Relaxed structures: Ba2CdH6

In Ba2CdH6, every Ba atom was replaced by Ca, Sr or Pb. Each began in the structure of Ba2CdH6, and the atoms and the lattice relaxed within its symmetry.

Ba2CdH6 (I4/mmm), relaxed in LDA (VASP):
{"group": "I4/mmm", "cell": {"a": 4.123, "c": 14.39}, "sites": [["Ba", "4e", 0, 0, 0.3527], ["Cd", "2a", 0, 0, 0], ["H", "4c", 0, 0.5, 0], ["H", "4d", 0, 0.5, 0.25], ["H", "4e", 0, 0, 0.1299]]}

Ba2CdH6 (I4/mmm), relaxed in SCAN+rVV10 (VASP):
{"group": "I4/mmm", "cell": {"a": 4.212, "c": 14.774}, "sites": [["Ba", "4e", 0, 0, 0.3518], ["Cd", "2a", 0, 0, 0], ["H", "4c", 0, 0.5, 0], ["H", "4d", 0, 0.5, 0.25], ["H", "4e", 0, 0, 0.1266]]}

Ba2CdH6 (I4/mmm), relaxed in MS2 (VASP):
{"group": "I4/mmm", "cell": {"a": 4.217, "c": 14.852}, "sites": [["Ba", "4e", 0, 0, 0.3513], ["Cd", "2a", 0, 0, 0], ["H", "4c", 0, 0.5, 0], ["H", "4d", 0, 0.5, 0.25], ["H", "4e", 0, 0, 0.1267]]}

Ba2CdH6 (I4/mmm), relaxed in TPSSh (VASP):
{"group": "I4/mmm", "cell": {"a": 4.219, "c": 14.731}, "sites": [["Ba", "4e", 0, 0, 0.3508], ["Cd", "2a", 0, 0, 0], ["H", "4c", 0, 0.5, 0], ["H", "4d", 0, 0.5, 0.25], ["H", "4e", 0, 0, 0.1289]]}

Ba2CdH6 (I4/mmm), relaxed in WC (SIESTA):
{"group": "I4/mmm", "cell": {"a": 4.179, "c": 14.625}, "sites": [["Ba", "4e", 0, 0, 0.3526], ["Cd", "2a", 0, 0, 0], ["H", "4c", 0, 0.5, 0], ["H", "4d", 0, 0.5, 0.25], ["H", "4e", 0, 0, 0.1286]]}

Ca2CdH6 (I4/mmm), unstable to distortion according to a learned potential, relaxed in PBEsol (GPAW):
{"group": "I4/mmm", "cell": {"a": 3.911, "c": 12.808}, "sites": [["Ca", "4e", 0, 0, 0.3389], ["Cd", "2a", 0, 0, 0], ["H", "4c", 0, 0.5, 0], ["H", "4d", 0, 0.5, 0.25], ["H", "4e", 0, 0, 0.1455]]}

Ca2CdH6 (I4/mmm), unstable to distortion according to a learned potential, relaxed in LDA (VASP):
{"group": "I4/mmm", "cell": {"a": 3.865, "c": 12.593}, "sites": [["Ca", "4e", 0, 0, 0.3395], ["Cd", "2a", 0, 0, 0], ["H", "4c", 0, 0.5, 0], ["H", "4d", 0, 0.5, 0.25], ["H", "4e", 0, 0, 0.1474]]}

Ca2CdH6 (I4/mmm), unstable to distortion according to a learned potential, relaxed in SCAN+rVV10 (VASP):
{"group": "I4/mmm", "cell": {"a": 3.926, "c": 13.096}, "sites": [["Ca", "4e", 0, 0, 0.3379], ["Cd", "2a", 0, 0, 0], ["H", "4c", 0, 0.5, 0], ["H", "4d", 0, 0.5, 0.25], ["H", "4e", 0, 0, 0.1428]]}

Ca2CdH6 (I4/mmm), unstable to distortion according to a learned potential, relaxed in MS2 (VASP):
{"group": "I4/mmm", "cell": {"a": 3.955, "c": 13.13}, "sites": [["Ca", "4e", 0, 0, 0.3372], ["Cd", "2a", 0, 0, 0], ["H", "4c", 0, 0.5, 0], ["H", "4d", 0, 0.5, 0.25], ["H", "4e", 0, 0, 0.143]]}

Ca2CdH6 (I4/mmm), unstable to distortion according to a learned potential, relaxed in WC (SIESTA):
{"group": "I4/mmm", "cell": {"a": 3.918, "c": 12.831}, "sites": [["Ca", "4e", 0, 0, 0.3385], ["Cd", "2a", 0, 0, 0], ["H", "4c", 0, 0.5, 0], ["H", "4d", 0, 0.5, 0.25], ["H", "4e", 0, 0, 0.1461]]}

Sr2CdH6 (I4/mmm), unstable to distortion according to a learned potential, relaxed in PBEsol (GPAW):
{"group": "I4/mmm", "cell": {"a": 4.045, "c": 13.573}, "sites": [["Cd", "2a", 0, 0, 0], ["H", "4c", 0, 0.5, 0], ["H", "4d", 0, 0.5, 0.25], ["H", "4e", 0, 0, 0.1372], ["Sr", "4e", 0, 0, 0.3464]]}

Sr2CdH6 (I4/mmm), unstable to distortion according to a learned potential, relaxed in LDA (VASP):
{"group": "I4/mmm", "cell": {"a": 4.0, "c": 13.389}, "sites": [["Cd", "2a", 0, 0, 0], ["H", "4c", 0, 0.5, 0], ["H", "4d", 0, 0.5, 0.25], ["H", "4e", 0, 0, 0.1387], ["Sr", "4e", 0, 0, 0.3469]]}

Sr2CdH6 (I4/mmm), unstable to distortion according to a learned potential, relaxed in SCAN+rVV10 (VASP):
{"group": "I4/mmm", "cell": {"a": 4.063, "c": 13.835}, "sites": [["Cd", "2a", 0, 0, 0], ["H", "4c", 0, 0.5, 0], ["H", "4d", 0, 0.5, 0.25], ["H", "4e", 0, 0, 0.135], ["Sr", "4e", 0, 0, 0.3455]]}

Sr2CdH6 (I4/mmm), unstable to distortion according to a learned potential, relaxed in MS2 (VASP):
{"group": "I4/mmm", "cell": {"a": 4.084, "c": 13.917}, "sites": [["Cd", "2a", 0, 0, 0], ["H", "4c", 0, 0.5, 0], ["H", "4d", 0, 0.5, 0.25], ["H", "4e", 0, 0, 0.1349], ["Sr", "4e", 0, 0, 0.345]]}

Sr2CdH6 (I4/mmm), unstable to distortion according to a learned potential, relaxed in TPSSh (VASP):
{"group": "I4/mmm", "cell": {"a": 4.09, "c": 13.798}, "sites": [["Cd", "2a", 0, 0, 0], ["H", "4c", 0, 0.5, 0], ["H", "4d", 0, 0.5, 0.25], ["H", "4e", 0, 0, 0.1369], ["Sr", "4e", 0, 0, 0.3441]]}

Sr2CdH6 (I4/mmm), unstable to distortion according to a learned potential, relaxed in WC (SIESTA):
{"group": "I4/mmm", "cell": {"a": 4.053, "c": 13.625}, "sites": [["Cd", "2a", 0, 0, 0], ["H", "4c", 0, 0.5, 0], ["H", "4d", 0, 0.5, 0.25], ["H", "4e", 0, 0, 0.1374], ["Sr", "4e", 0, 0, 0.3463]]}

Pb2CdH6 (I4/mmm), unstable to distortion according to a learned potential, relaxed in PBEsol (GPAW):
{"group": "I4/mmm", "cell": {"a": 4.21, "c": 12.191}, "sites": [["Cd", "2a", 0, 0, 0], ["H", "4c", 0, 0.5, 0], ["H", "4d", 0, 0.5, 0.25], ["H", "4e", 0, 0, 0.1519], ["Pb", "4e", 0, 0, 0.3303]]}

Pb2CdH6 (I4/mmm), unstable to distortion according to a learned potential, relaxed in LDA (VASP):
{"group": "I4/mmm", "cell": {"a": 4.179, "c": 12.105}, "sites": [["Cd", "2a", 0, 0, 0], ["H", "4c", 0, 0.5, 0], ["H", "4d", 0, 0.5, 0.25], ["H", "4e", 0, 0, 0.1521], ["Pb", "4e", 0, 0, 0.331]]}

Pb2CdH6 (I4/mmm), unstable to distortion according to a learned potential, relaxed in SCAN+rVV10 (VASP):
{"group": "I4/mmm", "cell": {"a": 4.269, "c": 12.313}, "sites": [["Cd", "2a", 0, 0, 0], ["H", "4c", 0, 0.5, 0], ["H", "4d", 0, 0.5, 0.25], ["H", "4e", 0, 0, 0.1524], ["Pb", "4e", 0, 0, 0.3249]]}

Pb2CdH6 (I4/mmm), unstable to distortion according to a learned potential, relaxed in MS2 (VASP):
{"group": "I4/mmm", "cell": {"a": 4.247, "c": 12.344}, "sites": [["Cd", "2a", 0, 0, 0], ["H", "4c", 0, 0.5, 0], ["H", "4d", 0, 0.5, 0.25], ["H", "4e", 0, 0, 0.1529], ["Pb", "4e", 0, 0, 0.3277]]}

Pb2CdH6 (I4/mmm), unstable to distortion according to a learned potential, relaxed in WC (SIESTA):
{"group": "I4/mmm", "cell": {"a": 4.244, "c": 12.231}, "sites": [["Cd", "2a", 0, 0, 0], ["H", "4c", 0, 0.5, 0], ["H", "4d", 0, 0.5, 0.25], ["H", "4e", 0, 0, 0.1512], ["Pb", "4e", 0, 0, 0.3321]]}

Sr2CdH6 (I4/mmm), held on the lattice of Ba2CdH6, relaxed in r2SCAN (VASP):
{"group": "I4/mmm", "cell": {"a": 4.23, "c": 14.925}, "sites": [["Cd", "2a", 0, 0, 0], ["H", "4c", 0, 0.5, 0], ["H", "4d", 0, 0.5, 0.25], ["H", "4e", 0, 0, 0.1275], ["Sr", "4e", 0, 0, 0.3436]]}

Sr2CdH6 (I4/mmm), held on the lattice of Ba2CdH6, relaxed in PBEsol (GPAW):
{"group": "I4/mmm", "cell": {"a": 4.175, "c": 14.629}, "sites": [["Cd", "2a", 0, 0, 0], ["H", "4c", 0, 0.5, 0], ["H", "4d", 0, 0.5, 0.25], ["H", "4e", 0, 0, 0.1292], ["Sr", "4e", 0, 0, 0.3449]]}

Sr2CdH6 (I4/mmm), held on the lattice of Ba2CdH6, relaxed in LDA (VASP):
{"group": "I4/mmm", "cell": {"a": 4.123, "c": 14.395}, "sites": [["Cd", "2a", 0, 0, 0], ["H", "4c", 0, 0.5, 0], ["H", "4d", 0, 0.5, 0.25], ["H", "4e", 0, 0, 0.1308], ["Sr", "4e", 0, 0, 0.3455]]}

Sr2CdH6 (I4/mmm), held on the lattice of Ba2CdH6, relaxed in SCAN+rVV10 (VASP):
{"group": "I4/mmm", "cell": {"a": 4.211, "c": 14.778}, "sites": [["Cd", "2a", 0, 0, 0], ["H", "4c", 0, 0.5, 0], ["H", "4d", 0, 0.5, 0.25], ["H", "4e", 0, 0, 0.1278], ["Sr", "4e", 0, 0, 0.3442]]}

Sr2CdH6 (I4/mmm), held on the lattice of Ba2CdH6, relaxed in MS2 (VASP):
{"group": "I4/mmm", "cell": {"a": 4.217, "c": 14.851}, "sites": [["Cd", "2a", 0, 0, 0], ["H", "4c", 0, 0.5, 0], ["H", "4d", 0, 0.5, 0.25], ["H", "4e", 0, 0, 0.1283], ["Sr", "4e", 0, 0, 0.3436]]}

Sr2CdH6 (I4/mmm), held on the lattice of Ba2CdH6, relaxed in WC (SIESTA):
{"group": "I4/mmm", "cell": {"a": 4.179, "c": 14.627}, "sites": [["Cd", "2a", 0, 0, 0], ["H", "4c", 0, 0.5, 0], ["H", "4d", 0, 0.5, 0.25], ["H", "4e", 0, 0, 0.1299], ["Sr", "4e", 0, 0, 0.3452]]}
